Relaxed structures from a DFT study of interstitial H in amorphous Ga-Zn oxide (Ga:Zn = 1:1)

They can include metastable forms and reference structures, such as a clean host or a free molecule. Learned potentials proposed many of the starting structures, and made any amorphous part.

A periodic cell (Ga36HO90Zn36, charge -1), relaxed in r2SCAN:
163
Lattice="12.7133 0 0 0 12.7133 0 0 0 12.7133" pbc="T T T"
Zn 3.652 9.04 0.036
O 2.929 1.557 0.123
Zn 2.635 12.208 0.133
Ga 6.855 9.385 0.256
H 8.335 5.839 0.441
Ga 4.372 6.083 0.365
O 9.755 3.453 0.507
O 8.009 10.791 0.495
O 12.536 9.116 0.689
O 5.167 9.924 0.689
Zn 5.025 1.837 0.83
Ga 1.405 2.36 0.815
O 2.934 4.999 0.812
O 0.351 6.449 0.769
O 5.802 12.683 1.017
O 7.025 2.607 1.073
Zn 12.293 12.321 1.059
Ga 7.714 12.493 1.145
O 10.696 11.292 1.354
O 0.099 1.328 1.512
Ga 6.315 4.238 1.481
O 2.959 8.071 1.599
O 7.431 8.221 1.551
Zn 9.426 4.946 1.736
Zn 1.124 7.915 1.81
Zn 9.304 8.28 1.788
O 3.13 11.476 1.886
Ga 4.953 11.24 1.959
O 5.111 6.351 2.098
O 4.779 3.329 2.192
O 10.295 6.646 2.17
Ga 11.736 9.853 2.28
O 1.731 3.136 2.452
O 0.187 11.193 2.646
Ga 3.108 4.28 2.718
Zn 6.94 6.827 2.718
O 7.462 4.924 2.759
O 8.219 12.701 2.867
Ga 3.808 7.324 3.03
O 10.046 9.536 3.137
Zn 9.833 11.693 3.229
O 12.588 8.315 3.291
Ga 1.857 11.341 3.277
Zn 0.724 1.614 3.412
O 9.853 3.968 3.45
O 6.006 10.825 3.372
Ga 11.461 6.826 3.544
O 2.752 5.911 3.58
O 12.481 5.324 3.782
Ga 5.149 2.483 3.883
O 4.922 0.706 4.001
O 1.83 0.232 4.113
Zn 6.691 12.512 4.097
Ga 8.189 3.771 4.184
O 4.557 8.422 4.259
Zn 6.367 9.231 4.312
O 2.053 9.768 4.26
Ga 11.43 3.95 4.37
O 6.841 2.594 4.544
O 3.764 3.515 4.483
O 7.606 7.662 4.45
O 12.169 2.341 4.631
Zn 9.472 8.639 4.79
Zn 1.363 5.622 4.869
O 10.553 12.213 4.922
Zn 0.48 8.92 5.137
Zn 3.381 0.321 5.195
O 10.774 7.272 5.194
Ga 3.545 9.626 5.274
Zn 10.845 1.245 5.567
O 8.166 4.902 5.686
O 9.197 2.432 5.794
O 3.876 11.296 5.883
Ga 7.476 6.579 5.957
O 0.919 7.119 6.121
O 7.03 12.42 6.097
Zn 7.491 1.603 6.24
Ga 3.064 3.337 6.162
O 1.492 4.215 6.171
O 11.193 4.533 6.234
O 6.27 9.614 6.264
O 9.465 9.798 6.274
Zn 11.097 10.981 6.286
O 0.032 10.04 6.607
O 2.958 1.576 6.673
Ga 9.484 3.997 6.723
Zn 11.654 6.446 6.666
O 5.691 6.579 6.659
O 3.505 8.547 6.844
Zn 8.047 10.941 6.826
Zn 5.479 11.418 6.872
Zn 0.021 3.373 7.098
Ga 5.353 8.371 7.243
O 4.468 3.81 7.315
O 11.514 1.904 7.372
O 8.401 7.004 7.446
Ga 2.181 7.392 7.436
Ga 4.933 5.45 7.943
O 6.941 2.273 7.993
Zn 9.103 8.673 7.96
O 10.819 11.881 8.107
Zn 0.985 10.363 8.215
Zn 5.081 2.234 8.254
O 3.154 6.044 8.347
Zn 2.264 1.093 8.362
O 9.087 4.161 8.495
O 11.735 6.274 8.617
O 8.137 10.236 8.644
Ga 10.896 0.898 8.741
O 5.166 10.965 8.733
O 1.304 8.298 8.787
O 2.079 11.84 8.84
O 1.049 3.655 8.86
Zn 7.842 5.843 8.901
O 10.78 8.947 8.886
O 5.775 8.412 8.972
Ga 8.217 2.673 9.246
O 4.111 0.988 9.257
Ga 12.221 7.919 9.294
O 9.165 1.091 9.497
Ga 2.42 4.703 9.512
O 6.003 5.481 9.47
Ga 10.854 10.668 9.475
Ga 3.805 11.818 9.549
Ga 6.633 10.063 9.693
Ga 10.67 5.367 9.898
O 12.657 10.63 10.029
O 9.138 6.378 10.136
O 12.006 1.061 10.18
Ga 0.191 2.713 10.247
O 1.76 1.534 10.301
O 3.773 3.689 10.258
O 11.265 3.658 10.282
Zn 5.707 7.333 10.536
Zn 0.714 12.465 10.465
O 6.954 11.772 10.614
Zn 2.144 7.675 10.677
O 1.749 5.811 10.839
Ga 8.609 12.503 10.761
Ga 3.5 1.912 10.939
O 7.672 3.259 10.883
O 9.964 11.288 10.936
Zn 5.74 3.881 10.951
O 12.623 8.122 11.066
O 6.839 8.854 11.218
O 3.863 11.958 11.366
O 2.302 9.379 11.479
O 5.26 1.913 11.593
Zn 5.653 12.656 11.648
O 4.186 7.293 11.73
Ga 0.554 9.891 11.743
O 11.062 5.851 11.771
Zn 9.066 6.644 12
O 0.594 3.528 12.227
Zn 11.27 3.933 12.257
O 0.814 11.709 12.316
O 8.475 0.724 12.397
Ga 8.322 2.586 12.501
O 5.762 4.959 12.593
Ga 1.368 5.257 12.563
Ga 11.723 7.434 12.562
O 10.024 8.347 12.621
Zn 9.815 10.329 12.611

A periodic cell (Ga36HO90Zn36, charge -1), relaxed in HSE06:
163
Lattice="12.7133 0 0 0 12.7133 0 0 0 12.7133" pbc="T T T"
O 2.918 1.563 0.116
Zn 3.659 9.009 0.051
Zn 2.639 12.216 0.135
Ga 6.857 9.381 0.247
H 8.325 5.825 0.441
Ga 4.385 6.07 0.376
O 9.755 3.45 0.491
O 8.009 10.783 0.495
O 12.538 9.125 0.681
O 5.173 9.923 0.675
Zn 5.028 1.831 0.83
Ga 1.405 2.366 0.817
O 2.938 5.005 0.821
O 0.362 6.461 0.761
O 5.805 12.675 1.013
O 7.031 2.599 1.064
Zn 12.302 12.323 1.059
Ga 7.713 12.484 1.137
O 10.703 11.293 1.357
O 0.101 1.335 1.508
Ga 6.327 4.221 1.482
O 7.437 8.2 1.52
O 2.955 8.084 1.629
Zn 9.431 4.93 1.743
Zn 1.12 7.926 1.806
Zn 9.306 8.27 1.786
Ga 4.954 11.23 1.945
O 3.136 11.48 1.888
O 5.109 6.355 2.105
O 4.79 3.325 2.195
O 10.286 6.635 2.189
Ga 11.737 9.856 2.275
O 1.747 3.133 2.449
O 0.198 11.185 2.632
Ga 3.119 4.275 2.719
Zn 6.941 6.825 2.711
O 7.458 4.917 2.758
O 8.211 12.685 2.858
Ga 3.804 7.314 3.038
O 10.054 9.528 3.129
Zn 9.839 11.705 3.226
O 12.583 8.318 3.287
Ga 1.859 11.342 3.273
Zn 0.723 1.618 3.409
O 5.994 10.81 3.361
O 9.844 3.954 3.46
Ga 11.459 6.834 3.546
O 2.761 5.897 3.586
O 12.466 5.33 3.795
Ga 5.159 2.486 3.886
O 4.927 0.716 4.002
O 1.829 0.23 4.108
Zn 6.679 12.493 4.088
Ga 8.181 3.783 4.187
O 4.538 8.415 4.269
Zn 6.342 9.226 4.327
O 2.048 9.78 4.267
Ga 11.42 3.954 4.374
O 6.844 2.604 4.548
O 3.778 3.515 4.482
O 7.596 7.661 4.454
O 12.165 2.352 4.62
Zn 9.476 8.639 4.788
Zn 1.362 5.614 4.867
O 10.575 12.214 4.914
Zn 0.484 8.918 5.139
Zn 3.38 0.324 5.187
O 10.782 7.279 5.196
Ga 3.536 9.627 5.276
Zn 10.852 1.25 5.559
O 8.165 4.911 5.684
O 9.196 2.424 5.802
O 3.875 11.295 5.872
Ga 7.468 6.584 5.963
O 0.926 7.112 6.124
O 7.028 12.409 6.086
Zn 7.491 1.592 6.235
Ga 3.077 3.345 6.157
O 1.498 4.199 6.16
O 11.182 4.529 6.239
O 6.255 9.61 6.273
O 9.461 9.802 6.269
Zn 11.093 10.986 6.292
O 0.033 10.044 6.606
O 2.997 1.587 6.678
Ga 9.473 3.989 6.717
Zn 11.662 6.438 6.662
O 5.688 6.587 6.672
O 3.495 8.549 6.842
Zn 8.04 10.934 6.828
Zn 5.47 11.416 6.87
Zn 0.02 3.375 7.095
O 4.465 3.831 7.316
Ga 5.339 8.374 7.251
O 11.534 1.888 7.372
Ga 2.181 7.393 7.438
O 8.379 7.013 7.453
O 6.92 2.222 7.994
Ga 4.931 5.462 7.955
Zn 9.103 8.681 7.958
O 10.82 11.883 8.117
Zn 5.058 2.231 8.226
Zn 0.986 10.374 8.209
Zn 2.27 1.087 8.355
O 3.15 6.048 8.35
O 9.046 4.127 8.474
O 11.739 6.296 8.624
O 8.112 10.227 8.638
Ga 10.894 0.9 8.738
O 5.165 10.995 8.737
O 1.304 8.302 8.784
O 2.08 11.849 8.839
O 1.051 3.67 8.863
Zn 7.866 5.814 8.899
O 10.781 8.959 8.889
O 5.713 8.439 8.985
Ga 8.193 2.647 9.235
O 4.101 0.997 9.266
Ga 12.224 7.941 9.29
O 9.165 1.085 9.495
Ga 2.421 4.709 9.519
O 6.007 5.494 9.468
Ga 10.864 10.675 9.481
Ga 3.801 11.831 9.552
Ga 6.618 10.07 9.692
Ga 10.711 5.392 9.925
O 12.661 10.633 10.032
O 9.152 6.344 10.146
O 12.005 1.073 10.172
Ga 0.193 2.719 10.234
O 1.753 1.547 10.295
O 3.77 3.693 10.257
O 11.282 3.677 10.282
Zn 5.703 7.339 10.535
Zn 0.709 12.477 10.467
O 6.956 11.772 10.618
Zn 2.134 7.683 10.668
O 1.765 5.814 10.85
Ga 8.609 12.5 10.759
Ga 3.491 1.92 10.938
O 7.661 3.228 10.875
O 9.96 11.284 10.931
Zn 5.74 3.878 10.962
O 12.626 8.132 11.059
O 6.838 8.859 11.208
O 3.859 11.961 11.362
O 2.304 9.37 11.497
O 5.245 1.914 11.598
Zn 5.648 12.66 11.641
Ga 0.567 9.899 11.744
O 11.081 5.858 11.783
O 4.2 7.282 11.752
Zn 9.081 6.646 12.007
O 0.601 3.54 12.239
Zn 11.28 3.93 12.258
O 0.818 11.714 12.31
O 8.477 0.716 12.395
Ga 8.325 2.577 12.493
O 5.769 4.95 12.606
Ga 1.378 5.263 12.569
Ga 11.738 7.447 12.557
O 10.04 8.347 12.628
Zn 9.817 10.336 12.613

A periodic cell (Ga36HO90Zn36, charge -1), relaxed in r2SCAN:
163
Lattice="12.7133 0 0 0 12.7133 0 0 0 12.7133" pbc="T T T"
Zn 3.727 9.001 0.027
O 2.916 1.515 0.133
Zn 2.655 12.148 0.147
Ga 4.399 6.059 0.348
O 9.645 3.625 0.403
Ga 6.833 9.564 0.565
O 12.456 9.093 0.691
O 8.05 10.898 0.711
Zn 4.937 1.822 0.848
Ga 1.393 2.337 0.807
O 2.921 5.012 0.798
O 0.338 6.464 0.825
O 5.109 9.926 0.901
O 5.79 12.701 1.049
O 7.045 2.539 1.096
Zn 12.329 12.284 1.076
Ga 7.711 12.655 1.203
O 10.707 11.292 1.382
O 0.084 1.312 1.515
Ga 6.33 4.176 1.489
O 7.453 8.124 1.485
O 2.958 8.079 1.601
Zn 9.327 8.226 1.723
Zn 9.535 4.862 1.841
Zn 1.12 7.948 1.782
O 3.11 11.553 1.968
O 5.113 6.333 2.107
O 10.313 6.595 2.112
Ga 4.92 11.329 2.098
O 4.774 3.316 2.193
Ga 11.722 9.833 2.301
O 1.73 3.118 2.436
Ga 3.092 4.285 2.687
O 7.549 4.918 2.671
O 0.195 11.156 2.666
Zn 6.913 6.815 2.759
O 8.258 0.115 2.917
Ga 3.802 7.321 3.021
O 10.02 9.474 3.102
Zn 9.825 11.704 3.203
O 12.587 8.302 3.299
Ga 1.84 11.327 3.348
Zn 0.738 1.602 3.408
O 6.092 10.818 3.398
O 9.885 3.89 3.488
Ga 11.478 6.802 3.512
O 2.77 5.894 3.592
O 12.489 5.301 3.784
Ga 5.114 2.445 3.874
O 4.921 0.655 3.963
Zn 6.742 12.521 4.114
O 1.785 0.216 4.193
Ga 8.194 3.732 4.182
O 4.551 8.404 4.271
O 2.055 9.745 4.309
Ga 11.468 3.927 4.41
Zn 6.34 9.229 4.407
O 6.803 2.601 4.53
O 3.711 3.449 4.459
O 7.582 7.647 4.465
O 12.175 2.303 4.631
Zn 9.468 8.601 4.774
Zn 1.379 5.614 4.877
O 10.524 12.17 4.926
Zn 3.382 0.304 5.201
O 10.772 7.223 5.165
Zn 0.478 8.892 5.15
Ga 3.547 9.572 5.329
Zn 10.835 1.212 5.542
O 8.156 4.908 5.646
O 9.175 2.42 5.737
O 3.896 11.272 5.843
Ga 7.457 6.577 5.992
Ga 3.037 3.307 6.149
O 0.957 7.113 6.123
O 7.053 12.401 6.09
Zn 7.48 1.597 6.222
O 1.463 4.176 6.157
O 11.188 4.514 6.251
O 9.467 9.75 6.271
Zn 11.092 10.951 6.296
O 6.277 9.588 6.355
O 0.021 10.008 6.625
O 3.018 1.547 6.712
Ga 9.463 3.98 6.687
Zn 11.67 6.441 6.658
O 5.693 6.619 6.73
Zn 8.084 10.937 6.814
Zn 5.49 11.428 6.827
O 3.548 8.549 6.927
Zn 0.004 3.354 7.128
O 11.517 1.862 7.343
O 4.458 3.787 7.261
Ga 5.391 8.387 7.435
O 8.403 6.978 7.471
Ga 2.2 7.388 7.46
Ga 4.929 5.406 7.922
O 6.873 2.141 7.972
Zn 9.093 8.656 7.968
O 10.808 11.847 8.116
Zn 5.009 2.179 8.189
Zn 0.979 10.343 8.23
O 3.155 6.016 8.348
Zn 2.249 1.074 8.384
O 8.997 4.056 8.422
O 11.891 6.268 8.589
O 8.152 10.259 8.645
Ga 10.906 0.876 8.725
O 5.111 10.978 8.68
O 1.344 8.317 8.81
O 1.061 3.609 8.866
Zn 7.937 5.735 8.93
O 10.769 8.919 8.909
O 2.066 11.824 8.862
Ga 8.153 2.601 9.195
O 5.844 8.444 9.18
O 4.089 0.972 9.305
Ga 12.255 7.933 9.302
O 6.043 5.326 9.394
O 9.195 1.094 9.484
Ga 2.402 4.699 9.52
Ga 10.832 10.646 9.497
Ga 6.601 10.265 9.628
Ga 3.784 11.813 9.581
Ga 10.903 5.354 9.934
O 12.639 10.602 10.044
O 9.348 6.263 10.062
O 12.013 1.002 10.17
O 11.273 3.568 10.236
O 1.753 1.497 10.332
Ga 0.201 2.658 10.256
O 3.75 3.68 10.256
O 6.934 12.015 10.466
Zn 0.709 12.417 10.486
Zn 6.021 7.047 10.625
Zn 2.248 7.661 10.68
O 7.626 3.203 10.834
Ga 8.635 12.551 10.765
Zn 5.72 3.86 10.919
O 1.779 5.818 10.854
Ga 3.483 1.926 10.95
O 9.916 11.257 10.956
O 12.607 8.12 11.082
H 7.122 8.567 11.217
O 6.837 9.512 11.388
O 3.91 11.865 11.4
Zn 8.52 7.176 11.495
O 2.311 9.34 11.531
O 5.229 1.93 11.632
O 11.398 5.747 11.705
O 4.319 7.288 11.712
Zn 5.653 12.693 11.663
Ga 0.547 9.837 11.758
O 0.598 3.5 12.226
Zn 11.264 3.882 12.228
O 0.832 11.659 12.334
O 8.533 0.758 12.413
Ga 8.274 2.609 12.456
Ga 11.662 7.379 12.54
O 9.938 8.298 12.521
O 5.779 4.895 12.608
Ga 1.308 5.276 12.565
Zn 9.783 10.342 12.657

A periodic cell (Ga36HO90Zn36, charge -1), relaxed in HSE06:
163
Lattice="12.7133 0 0 0 12.7133 0 0 0 12.7133" pbc="T T T"
Zn 3.727 8.957 0.037
O 2.909 1.521 0.132
Zn 2.656 12.156 0.145
O 9.649 3.615 0.399
Ga 4.417 6.042 0.366
Ga 6.844 9.537 0.54
O 12.46 9.1 0.68
O 8.047 10.878 0.707
Ga 1.393 2.342 0.812
O 2.928 5.014 0.81
O 0.346 6.472 0.808
Zn 4.932 1.809 0.852
O 5.123 9.914 0.864
O 5.791 12.688 1.043
O 7.052 2.524 1.094
Zn 12.335 12.286 1.077
Ga 7.707 12.632 1.195
O 10.712 11.293 1.386
O 0.086 1.317 1.512
Ga 6.339 4.148 1.498
O 7.458 8.112 1.48
O 2.953 8.093 1.634
Zn 9.333 8.206 1.718
Zn 1.115 7.95 1.778
Zn 9.538 4.835 1.855
O 3.119 11.54 1.959
O 5.109 6.333 2.121
O 10.299 6.572 2.136
Ga 4.925 11.298 2.065
O 4.783 3.305 2.203
Ga 11.722 9.831 2.292
O 1.744 3.113 2.438
O 0.206 11.142 2.648
Ga 3.101 4.279 2.692
O 7.545 4.904 2.676
Zn 6.915 6.805 2.755
O 8.242 0.089 2.909
Ga 3.797 7.311 3.031
O 10.031 9.458 3.09
Zn 9.832 11.721 3.202
O 12.582 8.301 3.293
Ga 1.845 11.32 3.334
Zn 0.735 1.602 3.407
O 6.063 10.804 3.392
O 9.876 3.872 3.506
Ga 11.472 6.809 3.515
O 2.772 5.883 3.595
O 12.474 5.306 3.798
Ga 5.121 2.453 3.889
O 4.921 0.674 3.986
Zn 6.718 12.503 4.103
O 1.789 0.209 4.171
Ga 8.186 3.742 4.194
O 4.532 8.395 4.284
O 2.053 9.754 4.314
Ga 11.459 3.93 4.418
Zn 6.318 9.219 4.412
O 6.804 2.614 4.543
O 3.724 3.462 4.465
O 7.572 7.643 4.469
O 12.172 2.313 4.624
Zn 9.472 8.602 4.77
Zn 1.375 5.607 4.874
O 10.548 12.177 4.918
Zn 0.483 8.893 5.149
Zn 3.37 0.303 5.199
O 10.779 7.232 5.168
Ga 3.54 9.573 5.332
Zn 10.841 1.221 5.541
O 8.157 4.916 5.653
O 9.174 2.416 5.757
O 3.887 11.27 5.842
Ga 7.448 6.58 5.996
Ga 3.042 3.313 6.148
O 0.965 7.111 6.123
O 7.047 12.396 6.078
Zn 7.476 1.59 6.226
O 1.467 4.17 6.154
O 11.178 4.512 6.257
O 9.463 9.76 6.259
Zn 11.09 10.959 6.3
O 6.261 9.584 6.355
O 0.023 10.015 6.619
O 3.016 1.558 6.708
Ga 9.456 3.977 6.691
Zn 11.679 6.433 6.651
O 5.688 6.62 6.74
Zn 8.08 10.94 6.809
Zn 5.482 11.421 6.822
O 3.542 8.549 6.928
Zn 0.008 3.357 7.13
O 11.534 1.854 7.348
O 4.451 3.798 7.267
Ga 5.382 8.387 7.437
O 8.382 6.995 7.473
Ga 2.2 7.388 7.46
Ga 4.926 5.412 7.932
O 6.868 2.118 7.981
Zn 9.089 8.671 7.961
O 10.81 11.854 8.124
Zn 5.006 2.19 8.187
Zn 0.978 10.356 8.222
O 3.15 6.017 8.348
Zn 2.251 1.077 8.381
O 8.975 4.043 8.415
O 11.891 6.284 8.59
O 8.132 10.266 8.632
Ga 10.908 0.881 8.727
O 5.107 11.004 8.682
O 1.336 8.319 8.8
O 1.066 3.62 8.872
Zn 7.944 5.739 8.93
O 10.767 8.934 8.907
O 2.064 11.835 8.86
Ga 8.145 2.592 9.196
O 5.817 8.464 9.18
O 4.081 0.986 9.304
Ga 12.246 7.95 9.292
O 6.042 5.33 9.394
O 9.199 1.096 9.486
Ga 2.408 4.704 9.527
Ga 10.84 10.655 9.501
Ga 6.591 10.278 9.617
Ga 3.78 11.831 9.578
Ga 10.924 5.365 9.938
O 12.641 10.604 10.046
O 9.363 6.245 10.059
O 12.017 1.014 10.163
O 11.292 3.583 10.238
O 1.751 1.508 10.333
Ga 0.207 2.664 10.253
O 3.75 3.682 10.259
O 6.937 12.021 10.465
Zn 0.706 12.426 10.486
Zn 6.012 7.067 10.631
Zn 2.194 7.673 10.669
O 7.623 3.176 10.84
Ga 8.636 12.551 10.762
Zn 5.727 3.864 10.933
O 1.792 5.817 10.864
O 9.913 11.257 10.95
Ga 3.478 1.932 10.952
O 12.615 8.128 11.068
H 7.168 8.6 11.173
O 6.857 9.518 11.365
O 3.902 11.884 11.389
Zn 8.532 7.153 11.496
O 2.309 9.332 11.546
O 5.217 1.933 11.638
O 11.404 5.757 11.706
O 4.331 7.27 11.743
Zn 5.649 12.702 11.651
Ga 0.556 9.848 11.759
O 0.606 3.509 12.239
Zn 11.267 3.892 12.223
O 0.833 11.666 12.327
O 8.534 0.745 12.415
Ga 8.282 2.594 12.46
Ga 11.677 7.389 12.525
O 9.96 8.297 12.53
O 5.789 4.88 12.63
Ga 1.323 5.275 12.572
Zn 9.787 10.348 12.655

A periodic cell (Ga36HO90Zn36, charge -1), relaxed in r2SCAN:
163
Lattice="12.7133 0 0 0 12.7133 0 0 0 12.7133" pbc="T T T"
Ga 1.408 5.361 0.043
Zn 3.675 9.034 0.087
Zn 2.628 12.251 0.186
O 2.972 1.532 0.329
O 9.711 3.644 0.252
Ga 6.911 9.381 0.312
Ga 4.51 6.081 0.445
O 5.23 9.944 0.646
O 8.066 10.773 0.623
O 12.512 9.18 0.738
Zn 4.949 1.79 0.863
Ga 1.442 2.405 0.938
O 3.017 5.099 0.941
O 0.378 6.59 0.896
O 5.816 12.652 1.02
O 7.088 2.527 1.067
Ga 7.71 12.533 1.149
Zn 12.358 12.367 1.24
O 7.516 7.97 1.324
Ga 6.418 4.158 1.492
O 10.739 11.357 1.464
O 0.127 1.378 1.67
Zn 9.578 4.857 1.738
O 3.001 8.235 1.738
Zn 9.337 8.243 1.735
Zn 1.17 8.059 1.866
Ga 4.974 11.219 1.977
O 3.144 11.434 1.953
O 10.351 6.61 2.075
O 4.83 3.361 2.152
O 5.154 6.397 2.2
Ga 11.74 9.863 2.354
O 1.834 3.122 2.608
O 7.631 4.93 2.652
Ga 3.168 4.34 2.776
Zn 6.983 6.817 2.761
O 0.209 11.175 2.768
O 8.249 0.035 2.863
Ga 3.82 7.346 3.097
O 10.013 9.478 3.115
Zn 9.78 11.646 3.226
O 12.578 8.328 3.337
O 6.105 10.73 3.317
O 9.935 3.871 3.378
Ga 1.889 11.292 3.372
Zn 0.826 1.617 3.523
Ga 11.506 6.794 3.491
O 2.751 5.957 3.648
O 5.01 0.684 3.725
Ga 5.164 2.482 3.805
O 12.531 5.299 3.775
Zn 6.728 12.444 4.041
O 1.857 0.183 4.245
Ga 8.267 3.766 4.211
Ga 11.455 3.95 4.35
O 4.569 8.392 4.371
Zn 6.349 9.215 4.426
O 2.017 9.733 4.393
O 6.798 2.687 4.505
O 3.888 3.597 4.476
O 7.595 7.621 4.496
O 12.169 2.303 4.748
Zn 9.472 8.559 4.786
Zn 1.395 5.568 4.939
O 10.54 12.133 4.909
Zn 3.595 0.271 4.993
O 10.799 7.209 5.153
Zn 0.445 8.835 5.215
Zn 10.62 1.195 5.433
Ga 3.529 9.564 5.369
O 9.08 2.431 5.505
O 8.285 4.886 5.706
O 4.005 11.259 5.75
Ga 7.495 6.498 6.017
O 7.046 12.379 6.01
Zn 7.395 1.604 6.101
Ga 3.2 3.331 6.149
O 1.563 4.085 6.149
O 11.227 4.474 6.202
O 0.925 7.052 6.199
O 9.467 9.753 6.26
Zn 11.094 10.941 6.292
O 6.308 9.586 6.367
O 3.574 1.524 6.507
Zn 0.007 2.945 6.63
Zn 11.64 6.362 6.664
O 12.642 9.902 6.711
Ga 9.63 3.686 6.797
O 5.707 6.561 6.802
Zn 8.049 10.922 6.792
Zn 5.494 11.43 6.883
O 3.516 8.523 6.952
O 10.807 2.108 7.316
Ga 5.379 8.343 7.342
O 4.483 3.831 7.395
O 8.368 7.027 7.516
Ga 2.186 7.338 7.523
Zn 2.327 0.742 7.828
O 0.817 1.837 7.926
O 6.832 2.008 7.905
Zn 9.122 8.695 7.942
Zn 4.954 2.032 8.034
Ga 4.843 5.446 8.083
O 10.845 11.902 8.09
Zn 1.01 10.34 8.217
O 8.889 4.015 8.446
O 3.077 6.015 8.501
O 2.285 11.662 8.54
O 11.672 6.385 8.64
O 8.17 10.282 8.645
Ga 10.822 0.926 8.683
O 1.3 8.326 8.825
O 5.269 11.163 8.76
Zn 7.852 5.703 8.864
O 5.698 8.547 9.108
O 10.691 8.984 9.076
O 3.895 1.027 9.248
Ga 8.003 2.536 9.18
Ga 12.225 8.013 9.298
O 9.096 1.062 9.53
O 5.997 5.524 9.546
Ga 10.908 10.744 9.503
Ga 0.643 2.603 9.624
Ga 3.784 11.856 9.566
Ga 2.213 4.6 9.747
Ga 6.648 10.147 9.655
H 10.605 3.217 9.833
Ga 10.677 5.634 10.046
O 11.926 1.317 10.077
O 11.251 3.856 10.146
O 12.711 10.787 10.059
O 9.019 6.361 10.222
O 3.733 3.728 10.453
Zn 5.734 7.296 10.554
O 1.678 1.475 10.723
Zn 2.082 7.723 10.721
Zn 0.464 12.661 10.691
O 7.553 3.167 10.829
O 6.98 11.669 10.776
Ga 8.602 12.494 10.791
Ga 3.458 1.907 10.95
Zn 5.665 3.862 11.003
O 1.815 5.899 11.035
O 10.012 11.343 10.97
O 12.597 8.238 11.086
O 7.118 8.791 11.241
Zn 8.823 7.866 11.277
O 3.826 11.894 11.387
O 5.213 1.833 11.615
O 2.296 9.39 11.562
Zn 5.603 12.602 11.684
O 11.283 5.889 11.761
Ga 0.561 9.959 11.791
O 4.357 7.352 11.874
Zn 11.444 3.946 12.238
O 8.534 0.72 12.414
Ga 8.312 2.585 12.431
O 0.774 11.743 12.432
O 0.602 3.702 12.611
O 5.902 4.974 12.64
Ga 11.746 7.475 12.602
O 10.072 8.493 12.569
Zn 9.896 10.491 12.698
